Relaxed structures: P-6m2 InSe(0001) on F-43m InP(111)A

4 cells of InSe(0001) on 4 of InP(111)A, with [11-20] along [10-1]; the film is strained by +3.4% and +3.4% in the plane and −2.3% along its normal. The learned potential PET-MAD placed the film on the substrate, for up to three pairs of terminations. DFT then relaxed up to 6 Å on each side of the interface, with the rest of the substrate held and the rest of the film rigid, and the same atoms of each slab alone.

The interface (60 In, 28 P and 32 Se atoms), relaxed in r2SCAN+rVV10:
120
Lattice="8.3241 0 0 4.162 7.2089 0 0 0 69.12" pbc="T T F"
In 2.091 1.187 7.136
P 10.403 6.005 8.214
P 4.055 2.339 8.431
P 8.444 2.329 8.423
P 6.247 6.134 8.435
In 6.249 3.601 8.947
In 10.407 3.769 9.357
In 8.472 7.127 9.362
In 12.339 7.119 9.358
P 6.243 3.603 11.642
P 2.084 3.61 11.887
P 4.159 7.205 11.886
P 8.328 7.207 11.888
In 2.081 1.202 12.656
In 6.243 1.202 12.656
In 4.162 4.806 12.656
In 8.324 4.806 12.656
P 2.081 1.202 15.204
P 6.243 1.202 15.204
P 4.162 4.806 15.204
P 8.324 4.806 15.204
In 4.162 2.403 16.054
In 8.324 2.403 16.054
In 6.243 6.007 16.054
In 10.405 6.007 16.054
P 4.162 2.403 18.603
P 8.324 2.403 18.603
P 6.243 6.007 18.603
P 10.405 6.007 18.603
In 0 0 19.452
In 4.162 0 19.452
In 2.081 3.604 19.452
In 6.243 3.604 19.452
P 0 0 22.001
P 4.162 0 22.001
P 2.081 3.604 22.001
P 6.243 3.604 22.001
In 2.081 1.202 22.851
In 6.243 1.202 22.851
In 4.162 4.806 22.851
In 8.324 4.806 22.851
P 2.068 1.196 25.392
P 6.246 1.2 25.392
P 4.161 4.812 25.391
P 8.327 4.81 25.419
In 4.154 2.401 26.203
In 8.318 2.386 26.292
In 6.224 6.013 26.292
In 10.424 6.02 26.299
P 4.144 2.395 28.792
P 8.309 2.117 28.863
P 5.986 6.14 28.863
P 10.677 6.167 28.87
In 6.369 3.679 29.048
In 10.248 3.698 29.048
In 8.324 7.03 29.047
Se 12.474 7.207 31.915
Se 6.237 3.606 32.095
Se 10.384 3.607 32.094
Se 8.312 7.197 32.094
In 8.312 2.32 33.225
In 4.149 2.4 33.246
In 6.161 6.045 33.224
In 10.463 6.046 33.225
In 4.147 2.4 36.038
In 8.309 2.395 36.021
In 6.224 6.006 36.021
In 10.394 6.006 36.021
Se 6.227 3.6 37.205
Se 10.389 3.6 37.205
Se 8.308 7.205 37.205
Se 12.47 7.205 37.205
Se 4.149 2.401 40.276
Se 8.311 2.401 40.276
Se 6.23 6.005 40.276
Se 10.392 6.005 40.276
In 2.068 1.199 41.469
In 6.23 1.199 41.469
In 4.149 4.804 41.469
In 8.311 4.804 41.469
In 2.067 1.199 44.263
In 6.229 1.199 44.263
In 4.148 4.804 44.263
In 8.31 4.804 44.263
Se 4.148 2.401 45.459
Se 8.31 2.401 45.459
Se 6.229 6.005 45.459
Se 10.391 6.005 45.459
Se 6.231 3.602 48.529
Se 10.393 3.602 48.529
Se 8.312 7.206 48.529
Se 12.474 7.206 48.529
In 4.149 2.4 49.72
In 8.312 2.4 49.72
In 6.231 6.005 49.72
In 10.393 6.005 49.72
In 4.147 2.399 52.513
In 8.309 2.399 52.513
In 6.228 6.003 52.513
In 10.39 6.003 52.513
Se 6.227 3.6 53.708
Se 10.389 3.6 53.708
Se 8.308 7.205 53.708
Se 12.47 7.205 53.708
Se 4.149 2.401 56.779
Se 8.311 2.401 56.779
Se 6.23 6.005 56.779
Se 10.392 6.005 56.779
In 2.068 1.199 57.972
In 6.23 1.199 57.972
In 4.149 4.804 57.972
In 8.311 4.804 57.972
In 2.075 1.206 60.778
In 6.237 1.206 60.778
In 4.156 4.811 60.778
In 8.318 4.811 60.778
Se 4.157 2.406 61.977
Se 8.319 2.406 61.977
Se 6.238 6.01 61.977
Se 10.4 6.01 61.977

The strained slab of P-6m2 InSe(0001) alone (32 In and 32 Se atoms), relaxed in r2SCAN+rVV10:
64
Lattice="8.3241 0 0 4.162 7.2089 0 0 0 43.2" pbc="T T F"
Se 6.218 3.603 6.62
Se 10.379 3.603 6.622
Se 8.3 7.206 6.622
Se 12.461 7.206 6.622
In 4.138 2.402 7.816
In 8.298 2.401 7.816
In 6.218 6.006 7.816
In 10.381 6.007 7.817
In 4.133 2.393 10.617
In 8.295 2.393 10.618
In 6.213 5.998 10.619
In 10.376 5.998 10.619
Se 6.213 3.595 11.807
Se 10.375 3.595 11.807
Se 8.294 7.199 11.807
Se 12.456 7.199 11.807
Se 4.135 2.396 14.879
Se 8.297 2.396 14.879
Se 6.216 6 14.879
Se 10.378 6 14.879
In 2.054 1.194 16.072
In 6.216 1.194 16.072
In 4.135 4.798 16.072
In 8.297 4.798 16.072
In 2.053 1.194 18.866
In 6.215 1.194 18.866
In 4.134 4.798 18.866
In 8.296 4.798 18.866
Se 4.134 2.395 20.062
Se 8.296 2.395 20.062
Se 6.215 6 20.062
Se 10.377 6 20.062
Se 6.217 3.597 23.132
Se 10.379 3.597 23.132
Se 8.298 7.201 23.132
Se 12.46 7.201 23.132
In 4.136 2.395 24.323
In 8.297 2.395 24.323
In 6.216 5.999 24.323
In 10.379 5.999 24.323
In 4.133 2.394 27.116
In 8.295 2.394 27.116
In 6.214 5.998 27.116
In 10.376 5.998 27.116
Se 6.213 3.595 28.31
Se 10.375 3.595 28.31
Se 8.294 7.199 28.31
Se 12.456 7.199 28.31
Se 4.135 2.396 31.382
Se 8.297 2.396 31.382
Se 6.216 6 31.382
Se 10.378 6 31.382
In 2.054 1.194 32.575
In 6.216 1.194 32.575
In 4.135 4.798 32.575
In 8.297 4.798 32.575
In 2.061 1.201 35.381
In 6.223 1.201 35.381
In 4.142 4.805 35.381
In 8.304 4.805 35.381
Se 4.143 2.4 36.58
Se 8.305 2.4 36.58
Se 6.224 6.005 36.58
Se 10.386 6.005 36.58

The interface (60 In, 28 P and 32 Se atoms), relaxed in r2SCAN+rVV10:
120
Lattice="8.3241 0 0 4.162 7.2089 0 0 0 67.2" pbc="T T F"
P 4.209 2.432 6.587
P 8.28 2.431 6.584
P 6.242 5.951 6.583
In 0.385 0.223 7.684
In 3.786 0.215 7.677
In 2.081 3.165 7.683
In 6.245 3.604 7.659
P 6.245 3.603 10.221
P 10.407 3.626 10.194
P 8.344 7.197 10.193
P 12.468 7.197 10.194
In 6.243 1.217 11.044
In 4.178 4.798 11.044
In 8.311 4.798 11.044
In 2.082 1.201 11.059
P 2.081 1.202 13.6
P 6.243 1.202 13.6
P 4.162 4.806 13.6
P 8.324 4.806 13.6
In 4.162 2.403 14.45
In 8.324 2.403 14.45
In 6.243 6.007 14.45
In 10.405 6.007 14.45
P 4.162 2.403 16.998
P 8.324 2.403 16.998
P 6.243 6.007 16.998
P 10.405 6.007 16.998
In 0 0 17.848
In 4.162 0 17.848
In 2.081 3.604 17.848
In 6.243 3.604 17.848
P 0 0 20.397
P 4.162 0 20.397
P 2.081 3.604 20.397
P 6.243 3.604 20.397
In 2.081 1.202 21.246
In 6.243 1.202 21.246
In 4.162 4.806 21.246
In 8.324 4.806 21.246
P 2.081 1.202 23.795
P 6.243 1.202 23.795
P 4.162 4.806 23.795
P 8.324 4.806 23.795
In 8.322 2.41 24.648
In 6.246 6.004 24.639
In 10.398 6.005 24.643
In 4.161 2.401 24.66
P 4.162 2.426 27.229
P 8.321 2.412 27.208
P 6.292 6.029 27.178
P 10.356 6.032 27.183
In 6.242 3.636 28.028
In 10.398 3.634 28.021
In 4.17 7.179 27.951
In 4.158 0.069 28.206
P 8.153 0.243 30.483
Se 2.677 0.288 30.521
Se 5.79 0.278 30.52
Se 6.198 3.891 30.675
Se 10.427 3.902 30.662
In 4.163 2.222 31.666
In 8.36 2.471 31.701
In 8.367 5.764 32.117
In 4.289 5.656 32.322
In 6.304 5.979 34.423
In 10.469 5.962 34.371
In 4.212 2.404 34.511
In 8.379 2.394 34.534
Se 0.054 0.001 35.676
Se 4.216 0.001 35.676
Se 2.135 3.605 35.676
Se 6.297 3.605 35.676
Se 4.219 2.405 38.747
Se 8.381 2.405 38.747
Se 6.3 6.01 38.747
Se 10.462 6.01 38.747
In 2.138 1.204 39.94
In 6.3 1.204 39.94
In 4.219 4.808 39.94
In 8.381 4.808 39.94
In 2.137 1.204 42.734
In 6.299 1.204 42.734
In 4.218 4.808 42.734
In 8.38 4.808 42.734
Se 4.218 2.405 43.93
Se 8.38 2.405 43.93
Se 6.299 6.01 43.93
Se 10.461 6.01 43.93
Se 0.058 0.002 47
Se 4.22 0.002 47
Se 2.139 3.607 47
Se 6.301 3.607 47
In 4.219 2.405 48.191
In 8.381 2.405 48.191
In 6.3 6.009 48.191
In 10.462 6.009 48.191
In 4.217 2.404 50.984
In 8.379 2.404 50.984
In 6.298 6.008 50.984
In 10.46 6.008 50.984
Se 0.054 0.001 52.178
Se 4.216 0.001 52.178
Se 2.135 3.605 52.178
Se 6.297 3.605 52.178
Se 4.219 2.405 55.25
Se 8.381 2.405 55.25
Se 6.3 6.01 55.25
Se 10.462 6.01 55.25
In 2.138 1.204 56.443
In 6.3 1.204 56.443
In 4.219 4.808 56.443
In 8.381 4.808 56.443
In 2.145 1.211 59.249
In 6.307 1.211 59.249
In 4.226 4.815 59.249
In 8.388 4.815 59.249
Se 4.226 2.41 60.448
Se 8.389 2.41 60.448
Se 6.307 6.015 60.448
Se 10.47 6.015 60.448
